Relaxed crystal structures

InI (Cmcm), relaxed in r2SCAN:
{"group": "Cmcm", "cell": {"a": 4.875, "b": 12.877, "c": 4.817}, "sites": [["In", "4c", 0, 0.3966, 0.25], ["I", "4c", 0, 0.1465, 0.25]]}

InSb (F-43m), relaxed in r2SCAN:
{"group": "F-43m", "cell": {"a": 6.555}, "sites": [["In", "4a", 0, 0, 0], ["Sb", "4c", 0.25, 0.25, 0.25]]}

InBi (P42/mnm), relaxed in r2SCAN:
{"group": "P4_2/mnm", "cell": {"a": 8.259, "c": 4.784}, "sites": [["In", "4g", 0.3226, 0.6774, 0], ["Bi", "4f", 0.3199, 0.3199, 0]]}

InBi (P63mc), relaxed in r2SCAN:
{"group": "P6_3mc", "cell": {"a": 4.766, "c": 7.849}, "sites": [["In", "2b", "1/3", "2/3", 0], ["Bi", "2b", "1/3", "2/3", 0.3742]]}
